Relaxed structures from a DFT study of interstitial Si at the C core of the basal 30° Shockley partial in SiC (P63mc)

They can include metastable forms and reference structures, such as a clean host or a free molecule. Learned potentials proposed many of the starting structures, and made any amorphous part.

The defect in the dipole's cell (C448Si449), relaxed in r2SCAN:
897
Lattice="19.1785 -20.1684 -0.681 18.2296 20.1684 0.7312 0 0 12.3107" pbc="T T T"
Si 20.829 -2.2 0.134
C 15.458 -0.342 0.079
Si 11.82 0.257 0.136
C 17.263 -17.958 0.19
Si 20.827 -17.333 0.191
C 20.879 -15.442 0.246
C 20.905 -5.356 0.243
Si 19.116 -4.732 0.233
C 19.067 -2.837 0.163
C 24.436 -2.8 0.183
Si 15.52 -2.23 0.201
Si 26.212 -2.137 0.194
C 15.547 -15.435 0.284
Si 19.107 -14.81 0.258
C 19.137 -12.915 0.29
C 24.495 -12.922 0.309
Si 15.582 -12.291 0.325
Si 20.922 -12.291 0.289
C 15.593 -10.407 0.326
C 20.931 -10.399 0.301
Si 17.371 -9.777 0.303
Si 22.714 -9.763 0.32
C 17.368 -7.885 0.286
C 22.709 -7.862 0.314
Si 15.59 -7.269 0.305
Si 20.923 -7.246 0.283
C 15.578 -5.387 0.279
Si 13.8 -4.771 0.327
Si 24.477 -4.696 0.276
C 13.776 -2.887 0.291
C 13.802 -12.903 0.365
C 10.255 -10.388 0.43
C 26.286 -10.402 0.377
Si 12.035 -9.776 0.381
Si 28.069 -9.769 0.442
C 12.033 -7.896 0.367
Si 10.256 -7.277 0.426
Si 26.286 -7.212 0.387
C 10.257 -5.406 0.44
C 26.284 -5.3 0.355
C 10.252 -0.464 0.444
C 28.067 -7.856 0.47
Si 8.487 -4.766 0.518
Si 29.896 -4.701 0.539
Si 10.25 -2.243 0.478
C 31.673 -5.353 0.592
C 8.492 -2.897 0.578
C 29.94 -2.803 0.6
C 3.219 -2.843 0.668
Si 4.999 -2.215 0.657
Si 31.753 -2.193 0.686
C 5.073 -0.323 0.738
Si 8.67 0.254 0.716
C 31.878 -0.298 0.834
Si 3.322 0.314 0.769
Si 35.415 0.32 0.837
Si 30.141 0.344 0.907
C 3.415 2.204 0.868
Si 7.035 2.798 0.934
C 8.815 2.143 0.99
C 30.199 2.243 1.023
Si 33.734 2.845 0.96
C 7.075 4.696 0.988
Si 5.293 5.343 0.959
Si 7.106 7.861 1.032
Si 28.478 2.973 1.14
Si 10.694 5.299 1.102
Si 32.013 5.374 1.069
C 10.687 7.214 1.11
C 12.502 4.698 1.222
C 28.488 4.829 1.162
Si 26.707 5.422 1.238
C 26.706 7.3 1.231
Si 12.47 7.853 1.189
Si 28.485 7.907 1.173
C 12.463 9.753 1.204
Si 24.926 10.405 1.231
C 24.93 12.288 1.23
Si 12.472 12.92 1.241
C 24.999 2.254 1.312
Si 12.542 2.806 1.289
C 17.864 4.723 1.347
C 23.181 4.754 1.317
Si 16.075 5.346 1.312
Si 21.402 5.372 1.336
C 16.05 7.243 1.27
C 21.382 7.265 1.303
Si 17.826 7.873 1.294
Si 23.152 7.899 1.281
C 17.817 9.762 1.286
C 23.149 9.779 1.265
Si 14.248 10.386 1.252
Si 19.595 10.398 1.289
C 14.253 12.287 1.276
C 19.602 12.291 1.299
Si 17.826 12.913 1.305
Si 23.158 12.913 1.273
C 17.851 14.803 1.338
C 23.176 14.796 1.306
Si 16.079 15.436 1.336
Si 21.41 15.434 1.34
Si 25.077 0.354 1.434
C 14.361 2.189 1.395
C 19.71 2.214 1.422
Si 17.921 2.834 1.418
Si 23.224 2.866 1.367
C 16.129 17.332 1.398
Si 17.918 17.963 1.417
C 23.347 -0.297 1.524
Si 19.818 0.319 1.535
C 17.994 19.858 1.496
C 12.835 -0.379 1.611
C 18.075 -0.324 1.579
Si 14.536 0.294 1.581
C 19.923 -17.959 1.717
Si 18.16 -17.33 1.737
C 16.412 -2.852 1.742
C 21.739 -2.824 1.695
Si 18.166 -2.212 1.69
Si 23.508 -2.181 1.688
C 18.209 -15.44 1.792
Si 16.441 -14.807 1.823
Si 21.782 -14.812 1.794
C 21.812 -12.914 1.826
Si 18.249 -12.292 1.834
Si 23.6 -12.291 1.846
C 18.26 -10.405 1.84
Si 20.039 -9.77 1.837
C 20.035 -7.874 1.824
Si 18.254 -7.257 1.818
C 18.236 -5.369 1.784
C 23.587 -5.335 1.817
Si 16.454 -4.745 1.8
Si 21.789 -4.719 1.775
C 27.209 -2.721 1.813
Si 12.876 -2.251 1.816
C 16.467 -12.914 1.855
Si 12.921 -12.276 1.915
C 12.927 -10.398 1.91
C 23.608 -10.394 1.864
Si 14.705 -9.777 1.87
Si 25.392 -9.759 1.907
C 14.702 -7.89 1.852
C 25.389 -7.847 1.915
Si 12.923 -7.277 1.891
Si 23.6 -7.231 1.858
C 12.916 -5.401 1.88
Si 27.193 -4.655 1.9
Si 9.363 -9.77 1.978
C 9.362 -7.892 1.969
Si 7.59 -7.266 2.031
Si 28.966 -7.225 2.027
C 28.977 -5.319 2.046
Si 11.142 -4.77 1.964
C 11.132 -2.895 1.989
C 7.6 -5.389 2.061
Si 5.837 -4.743 2.114
Si 7.641 -2.226 2.137
Si 29.053 -2.16 2.14
Si 32.581 -4.725 2.155
C 5.864 -2.854 2.177
C 32.631 -2.827 2.224
Si 2.345 -2.207 2.217
C 7.709 -0.342 2.236
Si 34.429 -2.203 2.264
C 2.417 -0.312 2.292
Si 0.663 0.318 2.314
Si 5.975 0.301 2.291
Si 27.636 0.551 2.345
C 34.515 -0.307 2.364
Si 32.759 0.328 2.4
C 6.094 2.191 2.438
Si 4.325 2.829 2.425
C 29.274 -0.293 2.452
C 32.84 2.219 2.494
C 4.379 4.721 2.482
Si 7.991 5.316 2.548
Si 9.769 2.738 2.578
Si 31.089 2.861 2.564
C 9.784 4.657 2.607
C 31.121 4.751 2.614
C 8.002 7.227 2.576
Si 9.788 7.851 2.64
C 27.619 2.371 2.702
Si 29.367 5.42 2.693
C 13.372 7.231 2.743
C 29.373 7.298 2.704
C 9.785 9.756 2.67
Si 11.568 10.39 2.735
C 11.623 2.16 2.786
Si 25.851 2.919 2.822
C 25.826 4.793 2.795
Si 13.39 5.331 2.773
Si 24.052 5.399 2.841
C 18.719 7.253 2.841
C 24.041 7.284 2.818
Si 15.151 7.862 2.797
Si 20.491 7.884 2.84
Si 25.815 7.906 2.776
C 15.143 9.755 2.797
C 20.485 9.77 2.826
C 25.814 9.781 2.76
Si 16.924 10.391 2.822
Si 22.26 10.404 2.809
C 11.57 12.298 2.765
C 16.931 12.288 2.839
C 22.267 12.293 2.813
Si 15.152 12.912 2.825
Si 20.494 12.915 2.839
C 22.358 2.23 2.926
Si 15.235 2.82 2.933
Si 20.578 2.847 2.947
C 15.186 4.711 2.851
C 20.526 4.735 2.887
Si 18.743 5.358 2.88
C 15.177 14.805 2.859
C 20.516 14.802 2.872
Si 18.747 15.435 2.887
C 18.792 17.329 2.945
C 26.057 -0.247 2.988
Si 11.831 0.269 2.972
Si 22.452 0.335 3.045
C 17.038 2.203 2.967
C 15.424 -0.334 3.15
C 20.708 -0.313 3.093
Si 17.162 0.308 3.098
C 19.063 -2.837 3.242
Si 20.825 -2.2 3.214
C 17.263 -17.957 3.267
Si 20.825 -17.331 3.269
C 20.878 -15.44 3.324
Si 19.106 -14.809 3.336
C 20.903 -5.356 3.321
Si 19.115 -4.732 3.311
C 24.453 -2.787 3.26
Si 15.511 -2.222 3.27
Si 26.24 -2.117 3.278
C 15.547 -15.435 3.361
C 13.803 -12.903 3.443
C 19.136 -12.914 3.368
C 24.491 -12.918 3.386
Si 15.583 -12.29 3.402
Si 20.921 -12.29 3.367
Si 26.282 -12.303 3.428
C 15.593 -10.406 3.403
C 20.931 -10.399 3.379
Si 17.371 -9.776 3.38
Si 22.713 -9.763 3.398
C 12.034 -7.893 3.441
C 17.368 -7.884 3.363
C 22.708 -7.863 3.393
Si 15.59 -7.268 3.38
Si 20.922 -7.246 3.361
C 15.577 -5.386 3.354
C 26.286 -5.3 3.431
Si 13.801 -4.766 3.391
Si 24.484 -4.69 3.353
C 13.772 -2.884 3.353
C 10.255 -10.386 3.509
C 26.285 -10.4 3.454
Si 12.036 -9.775 3.456
Si 28.069 -9.769 3.52
C 28.068 -7.856 3.548
Si 10.253 -7.285 3.494
Si 26.287 -7.212 3.464
C 10.252 -5.417 3.503
Si 10.272 -2.234 3.544
Si 8.49 -4.762 3.59
Si 29.895 -4.702 3.621
C 31.672 -5.353 3.67
C 8.504 -2.871 3.652
C 3.212 -2.843 3.742
C 29.936 -2.804 3.69
Si 4.987 -2.213 3.726
Si 31.748 -2.189 3.771
C 10.309 -0.354 3.752
C 5.054 -0.32 3.809
Si 3.311 0.316 3.843
Si 8.605 0.288 3.785
C 31.858 -0.294 3.931
Si 35.418 0.32 3.913
C 3.413 2.207 3.946
Si 30.101 0.352 4.003
Si 7.012 2.815 4.004
Si 33.734 2.845 4.037
Si 5.286 5.349 4.035
C 8.784 2.167 4.053
C 30.202 2.241 4.107
C 7.065 4.707 4.064
Si 32.014 5.374 4.146
Si 28.473 2.929 4.226
C 28.483 4.805 4.243
Si 10.682 5.303 4.176
C 10.683 7.215 4.187
Si 12.501 2.796 4.341
C 12.485 4.687 4.293
Si 26.71 5.417 4.316
C 16.048 7.239 4.349
C 26.707 7.298 4.309
Si 12.468 7.848 4.268
Si 28.484 7.909 4.251
C 12.463 9.749 4.283
C 23.148 9.778 4.343
Si 14.246 10.385 4.33
Si 24.925 10.403 4.306
C 24.928 12.284 4.304
Si 12.472 12.92 4.319
Si 23.157 12.912 4.349
C 24.999 2.263 4.387
Si 23.225 2.867 4.443
C 17.861 4.721 4.426
C 23.181 4.755 4.395
Si 16.07 5.341 4.391
Si 21.403 5.373 4.413
C 21.382 7.265 4.381
Si 17.824 7.871 4.373
Si 23.152 7.898 4.358
C 17.816 9.761 4.364
Si 19.594 10.397 4.367
C 14.252 12.287 4.354
C 19.602 12.291 4.377
Si 17.826 12.912 4.383
C 17.851 14.802 4.416
C 23.172 14.795 4.38
Si 16.08 15.436 4.414
Si 21.407 15.433 4.415
Si 25.116 0.37 4.495
C 14.327 2.187 4.472
C 19.704 2.213 4.501
Si 17.913 2.831 4.496
C 16.13 17.331 4.475
Si 17.919 17.963 4.494
C 12.791 -0.388 4.628
C 23.368 -0.289 4.585
Si 19.804 0.318 4.614
C 17.997 19.858 4.572
C 18.053 -0.325 4.659
Si 14.482 0.294 4.656
C 19.923 -17.959 4.796
Si 18.159 -17.33 4.815
C 16.404 -2.852 4.816
C 21.742 -2.821 4.77
Si 18.159 -2.213 4.767
Si 23.512 -2.174 4.76
C 18.208 -15.44 4.87
Si 16.441 -14.806 4.901
Si 21.781 -14.811 4.873
C 16.467 -12.913 4.933
C 21.811 -12.913 4.904
Si 18.248 -12.292 4.912
Si 23.6 -12.291 4.925
C 18.259 -10.404 4.918
C 23.608 -10.395 4.943
Si 14.706 -9.778 4.947
Si 20.039 -9.77 4.915
C 14.705 -7.893 4.929
C 20.034 -7.874 4.902
Si 18.252 -7.257 4.896
Si 23.601 -7.231 4.934
C 18.233 -5.369 4.862
C 23.588 -5.335 4.892
Si 16.451 -4.745 4.874
Si 21.791 -4.718 4.852
C 27.2 -2.732 4.894
Si 12.873 -2.244 4.871
Si 12.922 -12.274 4.992
C 12.927 -10.395 4.988
Si 25.392 -9.759 4.986
C 9.365 -7.886 5.048
C 25.39 -7.847 4.993
Si 12.929 -7.284 4.966
C 12.926 -5.41 4.952
Si 11.153 -4.82 5.011
Si 27.191 -4.659 4.978
C 11.15 -2.965 5.01
Si 9.364 -9.767 5.057
Si 7.586 -7.274 5.101
Si 28.966 -7.227 5.106
C 7.591 -5.4 5.124
C 28.975 -5.323 5.125
Si 5.827 -4.748 5.186
Si 32.583 -4.726 5.232
C 5.844 -2.859 5.245
Si 7.603 -2.233 5.198
Si 29.024 -2.149 5.22
C 32.636 -2.83 5.3
Si 2.346 -2.207 5.296
Si 34.432 -2.203 5.341
C 7.661 -0.341 5.298
C 2.418 -0.312 5.373
C 34.524 -0.308 5.439
Si 0.662 0.318 5.394
Si 5.94 0.306 5.361
Si 11.246 0.254 5.356
C 29.161 -0.263 5.513
Si 32.771 0.33 5.469
C 6.092 2.193 5.518
Si 4.322 2.833 5.505
C 32.844 2.22 5.571
Si 9.718 2.777 5.645
Si 31.093 2.864 5.638
C 4.378 4.723 5.561
Si 7.978 5.326 5.625
C 9.762 4.674 5.684
C 31.123 4.752 5.69
C 7.996 7.232 5.654
Si 9.786 7.847 5.72
C 9.784 9.753 5.749
C 11.501 2.107 5.79
C 27.59 2.374 5.776
Si 13.378 5.303 5.849
Si 29.368 5.423 5.762
C 13.367 7.213 5.821
C 29.374 7.3 5.778
C 25.815 9.783 5.837
Si 11.567 10.388 5.813
C 11.569 12.296 5.843
Si 25.837 2.93 5.896
C 15.179 4.697 5.929
C 25.82 4.8 5.875
Si 24.05 5.402 5.918
C 18.72 7.251 5.918
C 24.04 7.287 5.895
Si 15.147 7.855 5.875
Si 20.492 7.883 5.918
Si 25.816 7.907 5.853
C 15.14 9.75 5.875
C 20.485 9.77 5.904
Si 16.922 10.388 5.9
Si 22.261 10.404 5.887
C 16.93 12.286 5.916
C 22.268 12.293 5.891
Si 15.152 12.911 5.903
Si 20.494 12.915 5.917
C 15.178 14.803 5.936
C 20.516 14.802 5.95
C 25.951 -0.285 6.044
C 17.025 2.197 6.043
C 22.361 2.23 6.003
Si 15.218 2.804 6.005
Si 20.578 2.845 6.023
C 20.527 4.734 5.963
Si 18.743 5.357 5.956
Si 18.747 15.435 5.965
C 18.792 17.329 6.024
Si 22.462 0.335 6.112
Si 27.591 0.555 6.139
C 15.378 -0.348 6.226
C 20.713 -0.314 6.164
Si 17.135 0.303 6.177
C 17.263 -17.958 6.346
Si 20.826 -17.332 6.348
C 19.062 -2.838 6.318
C 24.437 -2.801 6.338
Si 15.511 -2.228 6.344
Si 20.826 -2.201 6.289
Si 26.213 -2.137 6.349
C 15.547 -15.435 6.44
C 20.879 -15.441 6.402
Si 19.107 -14.81 6.414
C 19.137 -12.915 6.445
Si 20.921 -12.29 6.445
C 17.366 -7.883 6.442
Si 20.923 -7.246 6.439
C 15.571 -5.382 6.432
C 20.904 -5.356 6.398
Si 19.114 -4.733 6.387
Si 24.478 -4.697 6.431
C 13.759 -2.868 6.432
C 13.802 -12.903 6.521
C 24.494 -12.923 6.465
Si 15.582 -12.29 6.481
C 15.592 -10.405 6.482
C 20.931 -10.399 6.457
C 26.285 -10.402 6.534
Si 12.036 -9.773 6.535
Si 17.37 -9.776 6.458
Si 22.713 -9.763 6.476
C 12.034 -7.887 6.519
C 22.709 -7.862 6.47
Si 15.588 -7.267 6.457
Si 26.286 -7.212 6.543
C 26.284 -5.3 6.51
Si 13.796 -4.766 6.468
Si 10.161 -2.442 6.455
C 10.139 -0.582 6.519
C 10.256 -10.386 6.587
Si 28.069 -9.77 6.598
C 28.067 -7.857 6.626
Si 10.255 -7.28 6.577
C 10.251 -5.394 6.585
C 31.673 -5.354 6.747
Si 8.453 -4.808 6.665
Si 29.896 -4.701 6.694
C 8.433 -2.942 6.714
C 3.216 -2.844 6.823
C 29.94 -2.803 6.755
Si 4.992 -2.216 6.81
Si 31.753 -2.193 6.842
C 5.063 -0.322 6.897
Si 3.314 0.314 6.927
Si 8.541 0.255 6.859
C 31.878 -0.298 6.99
Si 35.415 0.32 6.993
C 3.414 2.205 7.026
Si 30.141 0.344 7.063
C 8.813 2.124 7.139
Si 7.022 2.8 7.093
Si 33.734 2.845 7.115
C 7.074 4.694 7.145
Si 5.29 5.343 7.116
C 30.2 2.243 7.179
Si 32.013 5.375 7.224
Si 7.105 7.863 7.19
Si 28.478 2.973 7.295
C 28.488 4.83 7.317
Si 10.684 5.282 7.254
C 10.685 7.202 7.266
Si 12.466 7.843 7.342
Si 28.485 7.908 7.329
Si 12.482 2.678 7.417
C 12.471 4.617 7.357
Si 26.708 5.423 7.394
C 16.049 7.235 7.423
C 26.706 7.301 7.386
Si 17.824 7.87 7.449
Si 23.152 7.899 7.437
C 12.462 9.746 7.359
C 17.815 9.76 7.441
C 23.149 9.779 7.421
Si 14.245 10.383 7.407
Si 19.594 10.397 7.444
Si 24.925 10.404 7.384
C 14.252 12.285 7.431
C 24.93 12.287 7.383
Si 12.472 12.919 7.396
Si 23.157 12.911 7.428
C 14.315 2.145 7.542
C 24.999 2.254 7.467
Si 23.224 2.866 7.522
C 17.861 4.719 7.5
C 23.182 4.754 7.473
Si 16.07 5.336 7.462
Si 21.403 5.372 7.491
C 21.383 7.265 7.459
C 19.602 12.29 7.455
Si 17.825 12.912 7.461
C 17.851 14.802 7.494
C 23.174 14.795 7.46
Si 16.08 15.436 7.491
Si 21.407 15.433 7.494
Si 25.077 0.353 7.589
C 19.703 2.212 7.575
Si 17.911 2.829 7.569
C 16.129 17.331 7.554
Si 17.918 17.963 7.573
C 18.054 -0.329 7.725
C 23.348 -0.298 7.678
Si 14.444 0.262 7.738
Si 19.806 0.317 7.685
C 17.995 19.858 7.652
C 21.739 -2.825 7.849
Si 18.158 -2.216 7.843
Si 23.508 -2.182 7.842
C 19.923 -17.96 7.874
Si 18.16 -17.33 7.893
C 18.209 -15.44 7.947
C 18.232 -5.37 7.939
Si 21.789 -4.72 7.93
C 16.399 -2.855 7.896
Si 16.441 -14.806 7.978
Si 21.783 -14.813 7.951
C 16.467 -12.914 8.01
C 21.813 -12.915 7.982
Si 18.249 -12.292 7.989
Si 23.602 -12.294 8.003
C 18.26 -10.405 7.995
C 23.608 -10.397 8.021
Si 14.703 -9.775 8.025
Si 20.039 -9.77 7.993
C 14.699 -7.885 8.007
C 20.034 -7.874 7.979
Si 12.921 -7.274 8.046
Si 18.253 -7.258 7.974
Si 23.6 -7.231 8.014
C 12.912 -5.381 8.037
C 23.587 -5.335 7.973
Si 16.45 -4.748 7.955
C 27.209 -2.721 7.968
Si 12.973 -2.337 8.035
Si 11.026 -0.82 7.957
Si 12.921 -12.274 8.07
C 12.926 -10.395 8.065
Si 9.365 -9.767 8.135
Si 25.392 -9.76 8.064
C 9.366 -7.885 8.126
C 25.389 -7.848 8.071
Si 11.136 -4.785 8.108
Si 27.194 -4.655 8.055
C 11.116 -2.842 8.099
C 12.774 -0.477 8.079
Si 7.586 -7.277 8.189
Si 28.966 -7.226 8.182
C 7.592 -5.403 8.221
C 28.977 -5.32 8.201
Si 5.829 -4.75 8.271
Si 32.581 -4.725 8.311
C 5.859 -2.861 8.331
Si 7.626 -2.246 8.301
Si 29.053 -2.16 8.296
C 32.631 -2.827 8.38
Si 2.346 -2.207 8.375
Si 34.429 -2.203 8.42
C 7.699 -0.358 8.404
C 2.417 -0.313 8.451
C 34.516 -0.307 8.52
Si 0.662 0.318 8.472
Si 5.962 0.294 8.456
Si 27.637 0.551 8.5
C 29.274 -0.294 8.607
Si 32.759 0.328 8.555
C 6.101 2.182 8.601
C 32.84 2.219 8.649
Si 4.328 2.826 8.585
C 4.382 4.718 8.64
Si 31.089 2.861 8.72
Si 7.994 5.305 8.706
C 8.004 7.219 8.732
Si 9.782 2.719 8.765
C 9.789 4.638 8.767
C 31.121 4.751 8.769
Si 29.367 5.42 8.849
Si 9.789 7.844 8.796
C 9.785 9.751 8.825
C 27.619 2.37 8.858
Si 13.379 5.296 8.91
C 13.366 7.208 8.888
C 29.374 7.299 8.859
Si 15.147 7.852 8.948
Si 25.816 7.908 8.932
C 25.815 9.784 8.916
Si 11.567 10.387 8.889
C 11.569 12.296 8.92
C 11.641 2.138 9.031
Si 25.851 2.92 8.977
C 15.18 4.693 8.996
C 20.526 4.734 9.04
C 25.826 4.794 8.951
Si 18.743 5.356 9.032
Si 24.053 5.399 8.996
C 18.719 7.251 8.994
C 24.042 7.285 8.973
Si 20.491 7.883 8.995
C 15.139 9.749 8.951
C 20.485 9.769 8.981
Si 16.922 10.388 8.977
Si 22.261 10.404 8.965
C 16.93 12.286 8.994
C 22.268 12.293 8.97
Si 15.151 12.911 8.98
Si 20.494 12.915 8.995
C 15.177 14.804 9.014
C 20.517 14.801 9.028
Si 18.748 15.435 9.043
C 26.057 -0.247 9.143
C 17.03 2.195 9.115
C 22.357 2.23 9.079
Si 15.223 2.801 9.077
Si 20.577 2.846 9.098
C 18.793 17.329 9.101
C 20.707 -0.314 9.24
Si 17.151 0.301 9.245
Si 22.451 0.335 9.196
C 15.404 -0.347 9.298
C 17.263 -17.958 9.422
Si 20.827 -17.333 9.426
C 19.062 -2.839 9.394
C 24.453 -2.788 9.414
Si 15.521 -2.234 9.44
Si 20.824 -2.201 9.366
Si 26.24 -2.118 9.433
C 15.547 -15.435 9.517
C 20.88 -15.442 9.48
Si 19.107 -14.81 9.491
C 19.137 -12.915 9.523
C 24.497 -12.926 9.542
Si 20.922 -12.291 9.522
C 20.931 -10.4 9.534
Si 17.372 -9.778 9.536
C 17.369 -7.887 9.519
C 22.708 -7.863 9.548
Si 15.592 -7.275 9.538
Si 20.922 -7.247 9.517
C 15.58 -5.396 9.512
C 20.903 -5.356 9.476
Si 19.114 -4.734 9.465
Si 24.484 -4.69 9.508
C 13.803 -12.903 9.598
Si 15.582 -12.29 9.557
C 15.592 -10.405 9.558
C 26.286 -10.404 9.61
Si 12.036 -9.773 9.612
Si 22.713 -9.764 9.553
C 12.035 -7.888 9.597
Si 26.287 -7.212 9.619
C 26.286 -5.3 9.586
Si 13.805 -4.796 9.579
C 13.785 -2.928 9.565
C 10.313 -0.497 9.575
Si 11.961 0.346 9.627
C 10.255 -10.384 9.664
Si 28.07 -9.77 9.674
C 28.068 -7.857 9.702
Si 10.258 -7.275 9.653
C 10.26 -5.388 9.662
C 31.673 -5.354 9.825
Si 8.477 -4.781 9.754
Si 29.895 -4.702 9.776
C 8.482 -2.901 9.814
C 29.936 -2.805 9.845
Si 10.232 -2.335 9.798
C 3.217 -2.844 9.9
Si 4.994 -2.216 9.892
Si 31.748 -2.189 9.927
C 5.06 -0.324 9.974
Si 8.655 0.246 9.965
Si 3.315 0.313 10.003
C 31.857 -0.294 10.086
Si 35.418 0.32 10.069
C 3.415 2.204 10.104
Si 30.1 0.352 10.158
C 8.831 2.119 10.231
Si 7.038 2.789 10.173
Si 33.734 2.845 10.192
C 7.082 4.686 10.223
Si 5.296 5.338 10.194
C 30.202 2.241 10.263
Si 10.691 5.294 10.339
Si 32.014 5.375 10.301
C 10.685 7.208 10.343
Si 7.108 7.858 10.266
Si 28.473 2.929 10.382
C 28.483 4.805 10.399
Si 12.47 7.843 10.417
Si 28.484 7.91 10.407
C 12.463 9.746 10.435
C 24.998 2.263 10.541
C 12.501 4.7 10.463
C 23.181 4.755 10.549
Si 16.071 5.338 10.537
Si 26.71 5.418 10.472
C 16.047 7.237 10.498
C 21.382 7.265 10.536
C 26.707 7.299 10.464
Si 17.824 7.87 10.525
Si 23.152 7.898 10.514
C 17.816 9.76 10.518
C 23.149 9.778 10.498
Si 14.247 10.384 10.484
Si 19.594 10.397 10.522
Si 24.925 10.403 10.464
C 14.252 12.286 10.508
C 19.602 12.291 10.532
C 24.929 12.285 10.465
Si 12.472 12.919 10.474
Si 17.826 12.912 10.538
Si 23.157 12.911 10.507
C 23.174 14.794 10.54
Si 25.116 0.37 10.649
C 14.36 2.184 10.636
Si 12.549 2.827 10.564
Si 17.916 2.831 10.644
Si 23.224 2.867 10.597
C 17.862 4.72 10.576
Si 21.402 5.372 10.567
C 17.852 14.802 10.571
Si 16.08 15.435 10.569
Si 21.408 15.433 10.573
C 16.13 17.331 10.63
Si 17.919 17.963 10.65
C 23.367 -0.289 10.738
C 19.707 2.213 10.651
C 17.997 19.858 10.729
C 18.066 -0.326 10.802
Si 19.812 0.318 10.762
C 21.741 -2.821 10.924
Si 18.166 -2.214 10.923
Si 23.512 -2.174 10.914
Si 14.551 0.289 10.853
C 19.923 -17.96 10.951
Si 18.159 -17.33 10.97
C 18.208 -15.44 11.025
Si 21.784 -14.813 11.028
C 18.236 -5.371 11.017
C 23.588 -5.335 11.047
Si 16.454 -4.75 11.035
Si 21.791 -4.718 11.006
C 16.413 -2.856 10.978
C 27.2 -2.731 11.049
C 12.853 -0.372 11.033
Si 16.441 -14.807 11.056
C 16.467 -12.914 11.088
C 21.813 -12.915 11.059
Si 12.921 -12.274 11.147
Si 18.249 -12.293 11.067
Si 23.602 -12.294 11.079
C 12.927 -10.396 11.143
C 18.26 -10.405 11.074
C 23.609 -10.396 11.098
Si 14.706 -9.779 11.103
Si 20.039 -9.771 11.07
Si 25.393 -9.76 11.14
C 14.705 -7.895 11.086
C 20.035 -7.875 11.057
C 25.39 -7.848 11.147
Si 12.926 -7.289 11.131
Si 18.254 -7.259 11.052
Si 23.601 -7.231 11.089
C 12.921 -5.42 11.123
Si 27.191 -4.659 11.133
Si 12.883 -2.261 11.089
Si 9.365 -9.765 11.212
C 9.368 -7.881 11.202
Si 11.152 -4.8 11.208
C 11.154 -2.942 11.24
Si 7.59 -7.269 11.265
Si 28.966 -7.228 11.26
C 7.599 -5.394 11.295
C 28.975 -5.324 11.28
Si 5.835 -4.746 11.349
Si 32.583 -4.726 11.387
C 5.86 -2.859 11.409
Si 7.63 -2.231 11.392
Si 29.023 -2.149 11.375
C 32.636 -2.83 11.455
Si 2.348 -2.207 11.453
Si 34.432 -2.203 11.496
C 7.703 -0.351 11.465
C 2.42 -0.313 11.53
Si 0.663 0.318 11.55
Si 5.975 0.297 11.522
C 34.523 -0.308 11.594
Si 32.771 0.33 11.624
C 29.161 -0.263 11.668
C 6.102 2.185 11.675
C 32.844 2.22 11.726
Si 4.331 2.826 11.661
C 4.383 4.718 11.716
Si 9.791 2.722 11.84
Si 31.093 2.864 11.794
C 9.791 4.647 11.844
C 31.123 4.752 11.846
Si 7.997 5.308 11.784
C 8.004 7.222 11.81
C 27.59 2.374 11.931
Si 29.368 5.423 11.918
C 29.374 7.299 11.933
Si 9.789 7.848 11.874
C 9.785 9.754 11.902
C 25.82 4.8 12.03
Si 13.397 5.338 12.009
C 13.374 7.234 11.975
Si 15.153 7.863 12.028
Si 25.816 7.908 12.009
C 15.143 9.755 12.029
C 25.816 9.784 11.994
Si 11.568 10.388 11.966
Si 22.261 10.404 12.042
C 11.57 12.296 11.997
C 22.268 12.293 12.048
C 11.637 2.155 12.07
Si 25.836 2.93 12.051
C 15.191 4.711 12.082
C 20.526 4.735 12.118
Si 18.743 5.357 12.11
Si 24.049 5.402 12.073
C 18.718 7.252 12.072
C 24.04 7.287 12.051
Si 20.491 7.883 12.072
C 20.485 9.77 12.059
Si 16.924 10.391 12.055
C 16.931 12.288 12.071
Si 15.152 12.911 12.058
Si 20.494 12.915 12.073
C 15.178 14.804 12.091
C 20.517 14.802 12.106
Si 18.748 15.435 12.121
C 25.95 -0.284 12.199
C 17.048 2.202 12.198
C 22.361 2.23 12.157
Si 15.25 2.822 12.168
Si 20.579 2.846 12.177
C 18.793 17.329 12.179
C 20.716 -0.312 12.318
Si 17.184 0.307 12.332
Si 22.464 0.336 12.266
Si 27.591 0.555 12.294
